Relaxed structures from a DFT study of cyclo[CCCHCHCHCH] adsorbed on Ru/Si-terminated CsCl-type RuSi(110)

They can include metastable forms and reference structures, such as a clean host or a free molecule. Learned potentials proposed many of the starting structures, and made any amorphous part.

A slab (C6H4Ru32Si32), relaxed in rev-vdW-DF2 with the first 32 atoms held:
74
Lattice="10.1525 0 0 -3.3842 9.5719 0 0 0 25" pbc="T T F"
Ru 0.846 1.196 6
Si 3.384 1.196 6
Ru 5.922 1.196 6
Si 8.46 1.196 6
Si 0 3.59 6
Ru 2.538 3.59 6
Si 5.076 3.59 6
Ru 7.614 3.59 6
Ru -0.846 5.982 6
Si 1.692 5.982 6
Ru 4.23 5.982 6
Si 6.768 5.982 6
Si -1.692 8.375 6
Ru 0.846 8.375 6
Si 3.384 8.375 6
Ru 5.922 8.375 6
Si 0 0 8.072
Ru 2.538 0 8.072
Si 5.076 0 8.072
Ru 7.614 0 8.072
Ru -0.846 2.393 8.072
Si 1.692 2.393 8.072
Ru 4.23 2.393 8.072
Si 6.768 2.393 8.072
Si -1.692 4.786 8.072
Ru 0.846 4.786 8.072
Si 3.384 4.786 8.072
Ru 5.922 4.786 8.072
Ru -2.538 7.179 8.072
Si 0 7.179 8.072
Ru 2.538 7.179 8.072
Si 5.076 7.179 8.072
Ru 5.925 1.192 10.075
Ru 2.533 3.579 10.098
Ru 7.59 3.607 10.067
Ru -0.843 5.984 10.074
Ru 4.229 5.979 10.087
Ru 0.855 8.37 10.072
Ru 5.926 8.382 10.089
Ru 0.868 1.18 10.202
Si 3.394 1.19 10.19
Si 8.447 1.201 10.165
Si -0.012 3.605 10.163
Si 5.078 3.597 10.181
Si 1.703 5.983 10.168
Si 6.761 5.98 10.179
Si -1.683 8.371 10.189
Si 3.391 8.367 10.17
Ru 4.27 2.389 12.1
Ru 9.214 2.46 12.094
Ru 0.852 4.809 12.114
Ru 5.897 4.806 12.135
Ru 2.549 7.177 12.123
Ru 7.622 7.151 12.096
Ru 4.224 9.562 12.117
Si 0.019 7.149 12.242
Ru -0.708 9.475 12.154
Si 1.735 9.566 12.242
Si 10.057 0.032 12.32
Si 6.741 2.398 12.277
Si 1.619 2.498 12.292
Si 3.381 4.784 12.277
Si 8.449 4.814 12.277
Si 5.083 7.19 12.283
C 1.08 0.195 13.825
C 1.906 1.37 13.805
C 2.756 1.644 14.915
H 3.348 2.563 14.925
H 7.25 8.029 15
C -2.248 8.903 14.957
C 2.783 0.783 16
C -1.411 9.2 16.02
H 3.424 1.008 16.854
H -1.39 8.542 16.89

A slab (C6H4Ru32Si32), relaxed in rev-vdW-DF2 with the first 32 atoms held:
74
Lattice="10.1525 0 0 -3.3842 9.5719 0 0 0 25" pbc="T T F"
Ru 0.846 1.196 6
Si 3.384 1.196 6
Ru 5.922 1.196 6
Si 8.46 1.196 6
Si 0 3.59 6
Ru 2.538 3.59 6
Si 5.076 3.59 6
Ru 7.614 3.59 6
Ru -0.846 5.982 6
Si 1.692 5.982 6
Ru 4.23 5.982 6
Si 6.768 5.982 6
Si -1.692 8.375 6
Ru 0.846 8.375 6
Si 3.384 8.375 6
Ru 5.922 8.375 6
Si 0 0 8.072
Ru 2.538 0 8.072
Si 5.076 0 8.072
Ru 7.614 0 8.072
Ru -0.846 2.393 8.072
Si 1.692 2.393 8.072
Ru 4.23 2.393 8.072
Si 6.768 2.393 8.072
Si -1.692 4.786 8.072
Ru 0.846 4.786 8.072
Si 3.384 4.786 8.072
Ru 5.922 4.786 8.072
Ru -2.538 7.179 8.072
Si 0 7.179 8.072
Ru 2.538 7.179 8.072
Si 5.076 7.179 8.072
Ru 0.878 1.179 10.111
Ru 5.927 1.195 10.092
Ru 2.535 3.593 10.092
Ru 7.618 3.586 10.092
Ru -0.878 6 10.112
Ru 4.226 5.984 10.092
Ru 0.819 8.4 10.111
Ru 5.949 8.351 10.111
Si 3.409 1.232 10.158
Si 8.462 1.195 10.18
Si 0 3.59 10.184
Si 5.076 3.59 10.178
Si 6.743 5.947 10.158
Si 1.69 5.984 10.18
Si -1.692 8.375 10.227
Si 3.384 8.376 10.184
Ru -0.846 2.395 12.125
Ru 4.232 2.396 12.118
Ru 0.846 4.784 12.125
Ru 5.92 4.783 12.119
Ru 2.54 7.18 12.125
Ru 4.229 9.571 12.125
Si 10.121 0.023 12.22
Ru -2.521 7.205 12.238
Si 0.032 7.157 12.219
Ru -0.864 9.547 12.238
Si 5.082 0.007 12.28
Si 1.696 2.4 12.28
Si 6.777 2.387 12.29
Si 3.376 4.792 12.29
Si 8.456 4.779 12.28
Si 5.071 7.173 12.28
C -2.102 7.809 14.207
C -1.293 8.95 14.207
H 3.135 0.853 15.419
H 7.004 6.337 15.419
C -2.517 7.227 15.411
C -0.881 9.534 15.411
C -2.105 7.812 16.614
C -1.296 8.952 16.613
H -2.421 7.37 17.561
H -0.983 9.396 17.56

A slab (C6H4Ru32Si32), relaxed in rev-vdW-DF2 with the first 32 atoms held:
74
Lattice="10.1525 0 0 -3.3842 9.5719 0 0 0 25" pbc="T T F"
Ru 0.846 1.196 6
Si 3.384 1.196 6
Ru 5.922 1.196 6
Si 8.46 1.196 6
Si 0 3.59 6
Ru 2.538 3.59 6
Si 5.076 3.59 6
Ru 7.614 3.59 6
Ru -0.846 5.982 6
Si 1.692 5.982 6
Ru 4.23 5.982 6
Si 6.768 5.982 6
Si -1.692 8.375 6
Ru 0.846 8.375 6
Si 3.384 8.375 6
Ru 5.922 8.375 6
Si 0 0 8.072
Ru 2.538 0 8.072
Si 5.076 0 8.072
Ru 7.614 0 8.072
Ru -0.846 2.393 8.072
Si 1.692 2.393 8.072
Ru 4.23 2.393 8.072
Si 6.768 2.393 8.072
Si -1.692 4.786 8.072
Ru 0.846 4.786 8.072
Si 3.384 4.786 8.072
Ru 5.922 4.786 8.072
Ru -2.538 7.179 8.072
Si 0 7.179 8.072
Ru 2.538 7.179 8.072
Si 5.076 7.179 8.072
Ru 0.849 1.199 10.074
Ru 5.921 1.193 10.087
Ru 2.548 3.583 10.071
Ru 7.617 3.595 10.088
Ru 4.234 5.978 10.075
Ru 0.841 8.364 10.098
Ru 5.898 8.392 10.068
Si 3.396 1.198 10.168
Si 8.453 1.194 10.178
Si 0.009 3.585 10.188
Si 5.084 3.582 10.171
Ru -0.825 5.965 10.203
Si 1.704 5.976 10.19
Si 6.756 5.988 10.165
Si -1.704 8.392 10.163
Si 3.387 8.383 10.183
Ru 2.545 0.028 12.113
Ru 7.591 0.023 12.136
Ru 4.242 2.391 12.124
Ru 9.311 2.368 12.094
Ru 5.92 4.778 12.118
Ru 2.581 7.173 12.101
Ru 7.523 7.247 12.095
Si 1.711 2.365 12.243
Ru 0.986 4.689 12.153
Si 3.43 4.779 12.241
Si -0.01 0.029 12.277
Si 6.775 2.406 12.283
Si 8.371 4.816 12.326
Si 5.049 7.187 12.277
Si -0.076 7.288 12.287
Si 1.691 9.57 12.277
C -0.601 4.989 13.828
C 0.222 6.165 13.8
C 1.076 6.447 14.906
H 1.662 7.372 14.914
H 8.968 3.251 15.009
C -0.534 4.129 14.961
C 0.308 4.431 16.019
C 1.112 5.589 15.992
H 1.755 5.82 16.843
H 0.337 3.775 16.891

A slab (C6H4Ru32Si32), relaxed in rev-vdW-DF2 with the first 32 atoms held:
74
Lattice="10.1525 0 0 -3.3842 9.5719 0 0 0 25" pbc="T T F"
Ru 0.846 1.196 6
Si 3.384 1.196 6
Ru 5.922 1.196 6
Si 8.46 1.196 6
Si 0 3.59 6
Ru 2.538 3.59 6
Si 5.076 3.59 6
Ru 7.614 3.59 6
Ru -0.846 5.982 6
Si 1.692 5.982 6
Ru 4.23 5.982 6
Si 6.768 5.982 6
Si -1.692 8.375 6
Ru 0.846 8.375 6
Si 3.384 8.375 6
Ru 5.922 8.375 6
Si 0 0 8.072
Ru 2.538 0 8.072
Si 5.076 0 8.072
Ru 7.614 0 8.072
Ru -0.846 2.393 8.072
Si 1.692 2.393 8.072
Ru 4.23 2.393 8.072
Si 6.768 2.393 8.072
Si -1.692 4.786 8.072
Ru 0.846 4.786 8.072
Si 3.384 4.786 8.072
Ru 5.922 4.786 8.072
Ru -2.538 7.179 8.072
Si 0 7.179 8.072
Ru 2.538 7.179 8.072
Si 5.076 7.179 8.072
Ru 0.868 1.168 10.12
Ru 5.915 1.202 10.109
Ru 2.532 3.566 10.128
Ru 7.6 3.589 10.098
Ru -0.869 5.982 10.075
Ru 4.228 5.971 10.087
Si -1.724 8.333 10.131
Ru 0.838 8.371 10.078
Ru 5.913 8.371 10.086
Si 3.386 1.191 10.21
Si 8.47 1.2 10.181
Si -0.012 3.596 10.178
Si 5.073 3.582 10.212
Si 1.693 5.995 10.159
Si 6.759 5.978 10.18
Si 3.397 8.38 10.183
Ru 7.656 0.022 12.135
Ru -0.845 2.406 12.125
Ru 5.914 4.809 12.135
Ru 0.828 4.871 12.104
Ru 2.559 7.178 12.118
Ru 7.603 7.198 12.114
Ru 4.228 2.319 12.186
Si -1.687 4.798 12.248
Si 3.39 4.8 12.203
Ru -0.759 9.513 12.175
Si 1.777 9.53 12.206
Si 0.069 0.057 12.281
Si 6.749 2.402 12.299
Si 0.018 7.216 12.305
Si 5.084 7.208 12.261
Si 1.603 2.574 12.415
C 2.905 0.78 14.04
C 2.687 2.181 13.964
H 2.754 4.091 15.015
C 2.939 3.015 15.086
C 3.347 0.221 15.255
H 0.143 8.719 15.338
C 3.57 1.051 16.348
C 3.379 2.443 16.267
H 3.576 3.07 17.138
H 3.915 0.614 17.288

A slab (C6H4Ru32Si32), relaxed in rev-vdW-DF2 with the first 32 atoms held:
74
Lattice="10.1525 0 0 -3.3842 9.5719 0 0 0 25" pbc="T T F"
Ru 0.846 1.196 6
Si 3.384 1.196 6
Ru 5.922 1.196 6
Si 8.46 1.196 6
Si 0 3.59 6
Ru 2.538 3.59 6
Si 5.076 3.59 6
Ru 7.614 3.59 6
Ru -0.846 5.982 6
Si 1.692 5.982 6
Ru 4.23 5.982 6
Si 6.768 5.982 6
Si -1.692 8.375 6
Ru 0.846 8.375 6
Si 3.384 8.375 6
Ru 5.922 8.375 6
Si 0 0 8.072
Ru 2.538 0 8.072
Si 5.076 0 8.072
Ru 7.614 0 8.072
Ru -0.846 2.393 8.072
Si 1.692 2.393 8.072
Ru 4.23 2.393 8.072
Si 6.768 2.393 8.072
Si -1.692 4.786 8.072
Ru 0.846 4.786 8.072
Si 3.384 4.786 8.072
Ru 5.922 4.786 8.072
Ru -2.538 7.179 8.072
Si 0 7.179 8.072
Ru 2.538 7.179 8.072
Si 5.076 7.179 8.072
Ru 0.839 1.201 10.109
Ru 5.933 1.202 10.087
Ru 2.54 3.599 10.078
Ru 7.635 3.604 10.128
Ru -0.812 5.972 10.12
Si 1.722 6.027 10.13
Ru 4.223 6.004 10.075
Ru 0.847 8.386 10.086
Ru 5.918 8.389 10.098
Si 3.385 1.183 10.183
Si 8.467 1.202 10.212
Si 0.006 3.59 10.21
Si 5.066 3.585 10.159
Si 6.758 5.991 10.178
Si -1.692 8.366 10.181
Si 3.385 8.386 10.18
Ru 7.59 0 12.135
Ru 4.238 2.374 12.118
Ru 5.837 4.774 12.105
Ru 2.516 7.183 12.114
Ru 7.602 7.174 12.125
Ru -0.853 9.525 12.135
Si 1.761 2.327 12.205
Ru -0.777 2.42 12.186
Si 6.758 2.383 12.203
Ru 0.932 4.723 12.174
Si 5.066 7.17 12.248
Si 10.138 0.016 12.299
Si 3.356 4.756 12.305
Si -0.031 7.094 12.281
Si 1.667 9.555 12.261
Si 8.26 4.81 12.418
C -1.158 3.917 13.965
C 0.237 4.176 14.039
H 7.218 3.219 15.02
C 8.294 3.4 15.087
C 0.915 3.938 15.251
H 1.988 4.124 15.33
C 8.984 3.168 16.265
C 0.208 3.448 16.344
H 8.46 2.771 17.136
H 0.738 3.264 17.282
